Relaxed structures from a DFT study of interstitial H near the interface of SiO2 on Si0.5Ge0.5(001) strained to Si

They can include metastable forms and reference structures, such as a clean host or a free molecule. Learned potentials proposed many of the starting structures, and made any amorphous part.

A periodic cell (Ge44H7O69Si89, charge -1), relaxed in HSE06:
209
Lattice="10.8886 0 0 0 10.8886 0 0.5626 0.159 30.5215" pbc="T T T"
O 2.857 8.163 0.146
O 8.362 2.683 0.276
Si 4.396 4.182 0.638
Si 1.679 7.094 0.587
Si 3.928 9.326 0.628
Si 1.314 1.239 0.703
Si 9.143 9.131 0.745
Si 7.268 1.557 0.774
Si 7.51 7.364 0.776
Si 9.43 3.798 0.853
Si 2.794 5.415 1.877
Ge 5.618 8.237 1.945
Si 8.305 5.508 2.018
Ge 0.134 8.245 1.969
Si 2.794 10.872 2.009
Ge 5.709 2.818 2.058
Si 8.27 10.834 2.122
Ge 0.102 2.639 2.171
Ge 4.203 6.776 3.315
Ge 4.207 1.393 3.358
Si 1.534 4.088 3.395
Ge 9.713 6.803 3.438
Si 1.488 9.553 3.445
Si 7.016 4.168 3.488
Si 6.878 9.559 3.487
Ge 9.617 1.274 3.562
Si 2.885 2.771 4.792
Ge 5.55 5.442 4.842
Si 2.878 8.181 4.755
Si 8.304 8.201 4.799
Si 8.321 2.772 4.863
Ge 0.174 5.4 4.855
Ge 0.141 10.815 4.935
Ge 5.528 10.906 4.871
Ge 1.55 1.387 6.23
Si 4.191 4.086 6.244
Ge 1.573 6.816 6.224
Ge 6.976 6.83 6.229
Si 4.158 9.517 6.227
Ge 6.964 1.397 6.253
Si 9.666 4.072 6.264
Si 9.609 9.489 6.28
Si 8.304 5.411 7.623
Ge 0.15 8.171 7.647
Ge 5.581 8.219 7.642
Si 2.841 10.857 7.632
Ge 0.163 2.747 7.673
Ge 5.586 2.776 7.662
Si 2.873 5.422 7.653
Si 8.292 10.868 7.651
Ge 4.184 1.358 9.023
Ge 9.653 6.765 9.039
Ge 9.64 1.349 9.073
Si 1.554 4.08 9.065
Si 6.991 4.097 9.063
Ge 4.211 6.809 9.068
Si 1.517 9.529 9.05
Si 6.958 9.549 9.064
Si 8.308 8.169 10.406
Si 2.897 2.747 10.457
Si 8.311 2.757 10.475
Ge 5.613 5.418 10.479
Ge 11.04 5.384 10.462
Si 2.86 8.211 10.455
Ge 11.034 10.843 10.483
Ge 5.556 10.889 10.455
Si 9.613 9.475 11.827
Ge 1.577 1.351 11.863
Ge 6.919 1.405 11.875
Si 4.231 4.073 11.879
Si 9.669 4.064 11.889
Ge 1.551 6.78 11.853
Ge 7.013 6.815 11.881
Si 4.176 9.565 11.865
Ge 10.981 8.116 13.229
Ge 5.583 8.234 13.218
Si 8.219 10.793 13.163
Ge 11.082 2.725 13.264
Si 2.924 5.42 13.264
Si 8.349 5.412 13.293
Si 2.881 10.878 13.334
Ge 5.572 2.79 13.381
Ge 9.612 1.232 14.479
Si 1.5 9.425 14.586
Si 1.61 4.074 14.651
Ge 4.274 6.842 14.664
Si 6.926 9.533 14.672
Ge 4.194 1.379 14.833
Si 7.03 4.145 14.75
Ge 9.651 6.775 14.765
Si 10.95 10.716 15.84
Si 8.4 2.648 15.942
Si 2.85 8.183 16.04
Ge 11.146 5.383 16.087
Ge 5.834 5.701 16.147
Si 8.272 8.231 16.077
Si 3.048 2.993 16.21
Ge 5.639 10.869 16.192
O 1.088 0.926 16.483
Si 10.093 3.6 17.233
Si 7.345 1.165 17.404
Si 4.248 4.581 17.39
Si 1.837 6.571 17.419
Si 9.459 9.748 17.356
Si 4.043 9.612 17.457
Si 0.826 1.99 17.679
O 2.315 2.64 17.681
Ge 6.942 7.197 17.771
O 3.058 5.597 17.899
O 8.445 10.932 17.883
H 3.092 10.596 18.04
H 9.625 3.995 18.571
O 10.016 8.919 18.649
O 6.828 2.041 18.657
O 5.011 3.947 18.669
O 1.093 7.159 18.735
O 0.374 1.131 18.961
Si 5.377 8.521 19.014
Si 6.331 3.378 19.414
O 7.53 4.481 19.433
Si 10.611 7.632 19.445
O 9.569 6.384 19.453
Si 7.983 6.032 19.658
O 4.739 7.32 19.933
O 6.076 9.619 19.965
Si 11.06 1.182 20.566
O 5.91 3.033 20.904
O 10.948 8.096 20.947
O 9.52 1.33 20.998
O 0.955 2.482 21.044
O 7.694 6.381 21.225
O 0.75 10.679 21.151
O 7.125 0.407 21.389
O 4.701 0.689 21.535
Si 4.381 7.612 21.51
Si 5.729 10.255 21.518
O 3.426 2.992 21.623
O 4.359 9.176 21.726
Si 4.842 2.246 21.829
O 2.92 6.98 21.794
Si 10.866 9.44 21.846
Si 8.582 0.406 21.962
O 9.31 9.83 22.028
Si 1.91 3.181 22.117
O 1.507 4.759 22.115
O 5.464 6.824 22.45
Si 6.94 6.229 22.659
Si 2.293 5.957 22.844
H 6.324 9.652 22.751
O 6.936 4.675 23.145
O 5.336 2.53 23.35
O 0.681 9.159 23.266
O 8.666 0.995 23.48
O 1.617 2.492 23.552
O 3.502 5.255 23.658
O 1.365 6.704 23.93
O 7.677 7.044 23.861
Si 6.265 3.578 24.133
H 1.964 2.914 24.339
Si 0.651 8.057 24.43
O 10.03 7.688 24.791
Si 8.116 1.276 24.947
O 7.33 2.694 24.974
O 5.374 4.391 25.221
Si 3.952 5.136 25.182
Si 8.553 7.263 25.194
O 7.187 10.915 25.459
O 1.359 8.639 25.75
O 9.387 1.458 25.947
O 2.782 4.232 25.859
O 4.069 6.596 25.853
O 8.644 5.868 26.04
O 7.972 8.454 26.142
O 5.453 8.878 26.22
H 2.802 10.636 26.335
Si 6.889 9.63 26.401
O 0.789 2.709 26.664
Si 4.563 7.706 26.912
Si 2.135 9.457 26.897
Si 10.172 2.253 27.096
Si 2.055 3.59 27.135
O 9.371 3.632 27.444
Si 8.958 5.206 27.478
O 3.257 8.444 27.532
O 3.129 2.646 27.886
O 6.913 10.211 27.928
O 5.29 4.198 27.95
O 5.43 6.885 28.03
O 1.081 9.96 28.03
O 1.625 4.786 28.12
O 10.185 6.04 28.176
O 10.345 1.2 28.332
O 5.394 1.495 28.287
O 7.614 5.357 28.365
Si 4.583 2.864 28.545
Si 6.029 5.493 28.606
Si 6.165 0.26 29.004
Si 11.021 10.788 29.039
Si 0.57 5.554 29.056
O 9.922 9.779 29.695
O 1.391 6.74 29.793
O 5.105 10.241 29.836
H 7.783 7.273 29.87
O 7.246 0.93 29.996
O 4.438 3.171 30.131
O 10.885 4.513 30.138
O 5.752 5.432 30.213
O 0.967 0.371 30.339
H 2.501 2.307 30.272

A periodic cell (Ge88H12O138Si178), relaxed in HSE06:
416
Lattice="10.8886 10.8886 0 -10.8886 10.8886 0 0.5626 0.159 30.5215" pbc="T T T"
O -8.024 8.156 0.152
O 2.864 8.156 0.152
O -2.515 2.666 0.273
O -2.515 13.555 0.273
Si 1.699 7.075 0.599
Si -6.949 9.311 0.639
Si 3.939 9.311 0.639
Si -6.484 15.041 0.631
Si 4.405 15.041 0.631
Si 1.699 17.964 0.599
Si -9.563 12.101 0.709
Si 1.326 12.101 0.709
Si -3.379 7.336 0.781
Si -1.743 9.102 0.752
Si -3.602 12.42 0.773
Si 7.287 12.42 0.773
Si -3.379 18.225 0.781
Si -1.743 19.99 0.752
Si -1.443 3.776 0.854
Si -1.443 14.665 0.854
Si 2.818 5.4 1.881
Si 2.818 16.288 1.881
Si -2.574 5.486 2.02
Ge -5.263 8.217 1.95
Ge 0.136 8.22 1.971
Ge 5.625 8.217 1.95
Si -8.078 10.861 2.019
Si 2.811 10.861 2.019
Ge -5.177 13.67 2.047
Ge 5.712 13.67 2.047
Si -2.574 16.375 2.02
Ge 0.135 19.109 1.971
Si -2.598 10.815 2.127
Si 8.29 10.815 2.127
Ge 0.12 2.622 2.17
Ge 0.12 13.51 2.17
Ge -6.678 6.766 3.322
Ge 4.211 6.765 3.322
Si 1.545 4.073 3.389
Ge -1.173 6.786 3.442
Si -9.398 9.537 3.435
Si 1.491 9.537 3.435
Ge -6.675 12.271 3.368
Ge 4.214 12.271 3.368
Si 1.545 14.962 3.389
Ge -1.173 17.675 3.442
Si -3.876 4.144 3.473
Si -4.004 9.545 3.482
Si 6.885 9.545 3.482
Si -3.876 15.033 3.473
Ge -1.258 12.154 3.564
Ge 9.631 12.154 3.564
Ge 0.184 5.384 4.848
Si -8.014 8.169 4.758
Si -2.584 8.188 4.803
Si 2.875 8.169 4.758
Si -8.004 13.648 4.8
Si 2.885 13.648 4.8
Ge -5.326 16.317 4.836
Ge 0.184 16.273 4.848
Ge 5.562 16.317 4.836
Si -2.584 19.077 4.803
Si -2.57 2.759 4.859
Ge 0.151 10.801 4.93
Ge -5.35 10.892 4.868
Ge 5.538 10.892 4.868
Si -2.57 13.647 4.859
Ge 0.151 21.69 4.93
Ge -3.911 6.813 6.23
Ge 1.573 6.799 6.222
Si -6.731 9.512 6.217
Si 4.158 9.512 6.217
Ge -9.338 12.259 6.232
Ge 1.551 12.259 6.232
Si -6.694 14.973 6.237
Si 4.195 14.973 6.237
Ge -3.911 17.702 6.23
Ge 1.573 17.688 6.222
Si -1.222 4.065 6.251
Si -1.276 9.485 6.273
Ge -3.923 12.271 6.252
Ge 6.966 12.271 6.252
Si -1.222 14.953 6.251
Si -1.276 20.374 6.273
Si -2.577 5.401 7.624
Ge -5.315 8.209 7.632
Ge 0.146 8.161 7.636
Ge 5.573 8.209 7.632
Si -8.039 10.847 7.636
Si 2.849 10.847 7.636
Si -2.577 16.29 7.624
Ge 0.146 19.05 7.636
Ge 0.155 2.737 7.663
Si 2.878 5.416 7.655
Si -2.593 10.86 7.653
Si 8.296 10.86 7.653
Ge 0.155 13.626 7.663
Ge -5.305 13.657 7.652
Ge 5.583 13.657 7.652
Si 2.878 16.304 7.655
Ge -1.238 6.766 9.036
Si -3.939 9.54 9.05
Si 1.513 9.517 9.038
Si 6.95 9.54 9.05
Ge -6.704 12.248 9.019
Ge 4.184 12.248 9.019
Ge -1.238 17.655 9.036
Si 1.513 20.405 9.038
Si 1.548 4.072 9.051
Ge 4.206 6.812 9.068
Ge -1.255 12.239 9.072
Ge 9.634 12.239 9.072
Si -3.9 14.975 9.051
Si 1.548 14.96 9.051
Si 6.989 14.975 9.051
Ge 4.206 17.7 9.068
Si -2.592 8.166 10.399
Si 8.296 8.166 10.399
Ge -5.328 10.892 10.447
Ge 5.56 10.892 10.447
Ge 0.154 5.382 10.453
Si 2.847 8.207 10.459
Ge 0.144 10.837 10.468
Si -8.004 13.63 10.45
Si -2.59 13.643 10.478
Si 2.884 13.63 10.45
Si 8.299 13.643 10.478
Ge -5.274 16.304 10.465
Ge 0.154 16.271 10.453
Ge 5.615 16.304 10.465
Si 2.847 19.096 10.459
Ge 0.144 21.726 10.468
Si -1.289 9.483 11.809
Si 9.599 9.483 11.809
Si -6.724 9.578 11.848
Si 4.165 9.578 11.848
Si -1.228 4.071 11.875
Si 4.225 4.073 11.855
Ge -3.88 6.807 11.872
Ge 1.543 6.774 11.857
Ge -9.324 12.235 11.852
Ge 1.564 12.234 11.852
Ge -3.973 12.288 11.885
Ge 6.915 12.288 11.885
Si -1.228 14.96 11.875
Si 4.225 14.962 11.855
Ge -3.88 17.696 11.872
Ge 1.543 17.663 11.857
Ge 0.175 2.722 13.249
Ge 0.066 8.12 13.212
Ge -5.314 8.243 13.189
Ge 5.574 8.243 13.189
Si -2.658 10.8 13.176
Si 8.23 10.8 13.176
Ge 0.176 13.611 13.249
Ge 0.066 19.008 13.212
Si -2.542 5.413 13.288
Si 2.921 5.405 13.258
Si -8.02 10.886 13.325
Si 2.869 10.886 13.325
Si -2.542 16.301 13.288
Si 2.921 16.293 13.258
Ge -5.337 13.684 13.374
Ge 5.551 13.684 13.374
Ge -1.277 12.136 14.502
Ge 9.612 12.136 14.502
Si 1.593 4.061 14.637
Ge 4.264 6.853 14.626
Si 1.463 9.446 14.554
Si 1.593 14.949 14.637
Ge 4.264 17.742 14.626
Si 1.463 20.335 14.554
Si -3.978 9.534 14.655
Si 6.91 9.534 14.655
Si -3.87 15.034 14.733
Si 7.018 15.034 14.733
Ge -1.25 6.781 14.761
Ge -6.723 12.284 14.829
Ge 4.165 12.284 14.829
Ge -1.25 17.67 14.761
Si 0.053 10.723 15.862
Si 0.053 21.611 15.862
Si 2.802 8.171 15.972
Si -2.516 13.545 15.953
Si 8.373 13.545 15.953
Si 2.802 19.059 15.972
Ge 0.25 5.378 16.069
Ge -5.067 5.716 16.116
Ge 5.821 5.716 16.116
Si -2.64 8.235 16.077
Si 8.249 8.235 16.077
Ge 0.25 16.266 16.069
Si 3.009 2.993 16.219
Ge -5.266 10.878 16.169
Ge 5.622 10.878 16.169
Si 3.009 13.882 16.219
O 1.081 0.88 16.587
O 1.081 11.768 16.587
Si -0.81 3.61 17.224
Si -0.81 14.498 17.224
Si 4.232 4.602 17.349
Si 4.232 15.491 17.349
Si 1.829 6.573 17.382
Si -6.903 9.601 17.362
Si 3.986 9.601 17.362
Si -1.457 9.751 17.353
Si 9.432 9.751 17.353
Si -3.571 12.055 17.407
Si 7.317 12.055 17.407
Si 1.829 17.462 17.382
Si 0.799 2.006 17.716
O 2.289 2.66 17.708
Si 0.799 12.895 17.716
O 2.289 13.548 17.708
Ge -3.946 7.18 17.782
Ge 6.943 7.18 17.782
O 3.071 5.636 17.898
O -2.47 10.935 17.896
O 8.419 10.935 17.896
O 3.071 16.525 17.898
H -7.814 10.562 18.04
H 3.075 10.562 18.04
H -1.243 4.018 18.571
O -5.867 14.859 18.623
H -1.243 14.907 18.571
O 5.021 14.859 18.623
O 1.103 7.199 18.695
O -0.896 8.948 18.668
O -4.075 12.905 18.705
O 6.814 12.905 18.705
O 1.103 18.087 18.695
O -0.896 19.836 18.668
Si -5.549 8.555 18.9
Si 5.339 8.555 18.9
O 0.323 1.232 19.051
O 0.323 12.12 19.051
O -3.339 4.476 19.42
Si -0.249 7.668 19.431
Si -4.562 14.292 19.376
Si 6.326 14.292 19.376
O -3.339 15.364 19.42
Si -0.249 18.557 19.431
O -1.289 6.415 19.474
O -1.289 17.303 19.474
Si -2.867 6.023 19.659
O -4.951 9.849 19.736
O 5.938 9.849 19.736
Si -2.867 16.912 19.659
O -6.123 7.534 20.055
O 4.765 7.534 20.055
Si 0.045 1.253 20.637
Si 0.046 12.142 20.637
O 0.172 8.156 20.912
O -5.036 13.992 20.873
O 5.853 13.992 20.873
O 0.172 19.044 20.912
O -1.54 12.085 21.011
O 9.348 12.085 21.011
O 0.684 2.619 21.178
O -3.131 6.317 21.246
Si -5.236 10.412 21.232
Si 5.652 10.412 21.232
O -10.174 10.791 21.244
O 0.714 10.791 21.244
O 0.684 13.508 21.178
O -3.131 17.206 21.246
O -6.229 11.679 21.292
O 4.659 11.679 21.292
O -7.619 13.861 21.523
O 3.27 13.861 21.523
Si -6.305 7.678 21.662
Si 4.584 7.678 21.662
Si -6.162 13.233 21.737
Si 4.726 13.233 21.737
O -3.833 10.898 21.838
O 7.055 10.898 21.838
O 1.61 4.976 21.915
Si 0.058 9.449 21.872
O 1.61 15.865 21.915
Si 0.058 20.338 21.872
O 3.062 7.275 22.017
O 3.062 18.164 22.017
Si 1.796 3.357 22.074
O -5.938 9.207 22.065
O 4.951 9.207 22.065
O -1.521 9.719 22.121
O 9.368 9.719 22.121
Si -2.28 11.146 22.116
Si 8.608 11.146 22.116
Si 1.796 14.246 22.074
O -5.338 6.692 22.488
O 5.551 6.692 22.488
Si -3.848 6.113 22.689
Si -3.848 17.002 22.689
Si 2.345 6.083 22.836
Si 2.345 16.972 22.836
O -3.892 4.558 23.15
O -3.892 15.446 23.15
O 0.793 9.167 23.271
O -5.659 13.415 23.265
O 5.229 13.415 23.265
O 0.793 20.055 23.271
O 1.532 2.833 23.574
O 3.484 5.257 23.632
O -2.141 11.837 23.559
O 8.748 11.837 23.559
O 1.532 13.722 23.574
O 3.484 16.146 23.632
O 1.348 6.704 23.935
O -3.139 6.958 23.874
O 1.348 17.593 23.935
O -3.139 17.846 23.874
Si -4.672 14.386 24.104
Si 6.217 14.386 24.104
H 1.974 3.247 24.32
H 1.973 14.136 24.32
Si 0.682 8.079 24.454
Si 0.682 18.967 24.454
O -0.847 7.77 24.784
O -0.847 18.658 24.784
O -3.667 13.448 24.946
O 7.222 13.448 24.946
Si -2.783 12.096 25.008
Si 8.105 12.096 25.008
Si 3.932 5.115 25.164
Si -2.28 7.226 25.217
O -5.546 15.234 25.17
O 5.342 15.234 25.17
Si 3.932 16.004 25.164
Si -2.28 18.114 25.217
O -3.686 10.809 25.442
O 7.203 10.809 25.442
O 2.752 4.213 25.823
O 4.069 6.565 25.842
O 1.396 8.643 25.767
O 2.752 15.102 25.823
O 4.069 17.454 25.842
O 1.396 19.532 25.767
O -2.129 5.826 26.031
O -1.551 12.337 26.024
O 9.337 12.337 26.024
O -2.129 16.715 26.031
O -2.926 8.369 26.174
O 7.963 8.369 26.174
O -5.438 8.829 26.22
O 5.451 8.829 26.22
Si -3.997 9.557 26.43
Si 6.892 9.557 26.43
H -8.04 10.617 26.39
H 2.848 10.617 26.39
O 0.788 2.671 26.673
O 0.788 13.56 26.673
Si -6.327 7.661 26.925
Si 4.561 7.661 26.925
Si -8.726 9.443 26.94
Si 2.163 9.443 26.94
Si -0.709 2.232 27.148
Si 2.058 3.557 27.124
Si -0.709 13.12 27.148
Si 2.058 14.446 27.124
O -1.494 3.615 27.491
Si -1.883 5.194 27.5
O -1.494 14.504 27.491
Si -1.883 16.083 27.5
O -7.624 8.4 27.554
O 3.265 8.4 27.554
O -7.726 13.513 27.836
O 3.163 13.513 27.836
O -3.97 10.174 27.934
O 6.919 10.174 27.934
O -5.554 15.049 27.929
O 5.335 15.049 27.929
O -5.458 6.841 28.029
O 5.431 6.841 28.029
O 1.644 4.754 28.111
O 1.098 9.941 28.055
O 1.644 15.643 28.111
O 1.098 20.83 28.055
O -0.667 6.033 28.197
O -0.667 16.922 28.197
O -3.251 5.369 28.335
O -5.478 12.354 28.283
O 5.411 12.354 28.283
O -3.251 16.258 28.335
O -0.523 12.063 28.369
O 10.366 12.063 28.369
Si -6.286 13.728 28.53
Si 4.602 13.728 28.53
Si -4.834 16.347 28.603
Si 6.054 16.347 28.603
Si -4.711 11.123 29.014
Si 6.178 11.123 29.014
Si 0.606 5.527 29.07
Si 0.143 10.755 29.073
Si 11.031 10.755 29.073
Si 0.606 16.416 29.07
O -0.964 9.741 29.696
O 9.924 9.741 29.696
O 1.437 6.708 29.794
O -5.774 10.221 29.839
O 5.115 10.221 29.839
O 1.437 17.597 29.794
H -3.108 7.251 29.874
H -3.108 18.14 29.874
O -3.619 11.795 29.988
O 7.269 11.795 29.988
O 0.022 4.482 30.139
O -6.465 14.053 30.106
O 4.423 14.053 30.106
O 0.022 15.371 30.139
H 2.492 2.253 30.236
O 5.786 5.388 30.206
H 2.492 13.142 30.236
O 5.786 16.276 30.206
O -9.924 11.211 30.382
O 0.964 11.21 30.382
